Relaxed point defects in Co2Al5 (P63/mmc)

Each is one defect in a periodic cell, named by the atoms that it adds and removes. Nearby atoms may have rearranged, and its site needn't be the most stable one. Unless it was free, the lattice is the bulk crystal's, which may come from another functional.

One interstitial P atom (Al60Co24P), relaxed in r2SCAN with the lattice free:
85
Lattice="3.7937 -6.6284 -7.4873 -7.687 0.0006 -7.5383 3.8174 6.6707 -7.5125" pbc="T T T"
Al -0.085 0.037 -22.511
Al 0.045 -0.025 -18.842
Al -1.875 1.092 -17.823
Al -2.35 -3.148 -16.895
Co -1.479 -0.969 -16.894
Co 1.42 -0.822 -16.91
Al 3.784 -0.359 -16.869
Co 0.108 1.768 -16.891
Al -1.493 3.601 -16.846
Al -0.077 -2.57 -15.473
Al 2.176 1.31 -15.458
Al -2.408 1.397 -15.329
Al -0.091 0.034 -15.053
Al -3.868 -4.077 -14.557
Al -2.292 -1.268 -14.56
Al 2.106 -1.314 -14.581
Al 5.401 -1.272 -14.558
Al -0.036 2.603 -14.562
Al -1.649 5.393 -14.576
Al 3.662 0.306 -13.263
Co -2.405 -5.784 -13.15
Co -0.069 -1.671 -13.15
Co 1.31 0.85 -13.175
Co -1.528 0.873 -13.157
Al 2.23 3.178 -13.162
Co -0.026 4.48 -13.175
Co -3.87 4.962 -13.191
Al -1.609 -3.513 -13.148
Al 1.488 -3.505 -13.126
Co -3.893 -2.214 -13.149
Co 3.779 -2.154 -13.129
Al -3.882 0.44 -13.129
Al -2.288 3.173 -13.15
Co 6.062 0.94 -13.01
Al -0.025 2.599 -11.763
Al 1.593 5.414 -11.758
Al -3.859 -4.078 -11.725
Al 3.775 -4.01 -11.707
Al -2.286 -1.275 -11.73
Al 2.147 -1.283 -11.721
Al 5.42 -1.257 -11.707
Al -5.474 -1.226 -11.75
P 4.318 1.957 -11.724
Al -1.563 5.363 -11.715
Al -0.081 0.01 -11.291
Al -1.612 -5.33 -10.806
Al 1.543 -5.317 -10.797
Al -0.038 -2.549 -10.802
Al -5.469 1.306 -10.841
Al -2.269 1.322 -10.835
Al 2.08 1.254 -10.787
Al -3.848 4.053 -10.846
Al 3.809 4.256 -10.782
Co 3.871 2.224 -9.553
Co 3.766 -4.948 -9.352
Co -0.033 -4.391 -9.361
Al -2.253 -3.061 -9.351
Al 2.231 -3.092 -9.359
Co -6.237 -0.852 -9.421
Co -1.483 -0.795 -9.404
Co 1.452 -0.789 -9.396
Al -3.856 -0.393 -9.405
Co -0.029 1.723 -9.406
Co -3.867 2.212 -9.409
Al -1.59 3.541 -9.406
Al 1.523 3.58 -9.444
Co 2.353 5.852 -9.382
Al 3.827 -0.474 -9.319
Al -0.006 -2.508 -7.955
Al -5.467 1.27 -7.995
Al -2.252 1.317 -7.984
Al 2.234 1.362 -8.009
Al 3.828 4.079 -8.005
Al 1.558 -5.332 -7.92
Al -0.015 0.068 -7.533
Al -2.228 -1.24 -7.057
Al 2.232 -1.16 -7.057
Al -0.018 2.628 -7.075
Al 1.593 -3.325 -5.758
Co -0.035 -1.546 -5.662
Al -3.842 0.427 -5.661
Co 1.447 0.902 -5.652
Co -1.478 0.894 -5.647
Al 2.258 3.142 -5.648
Al -0.017 0.075 -3.775
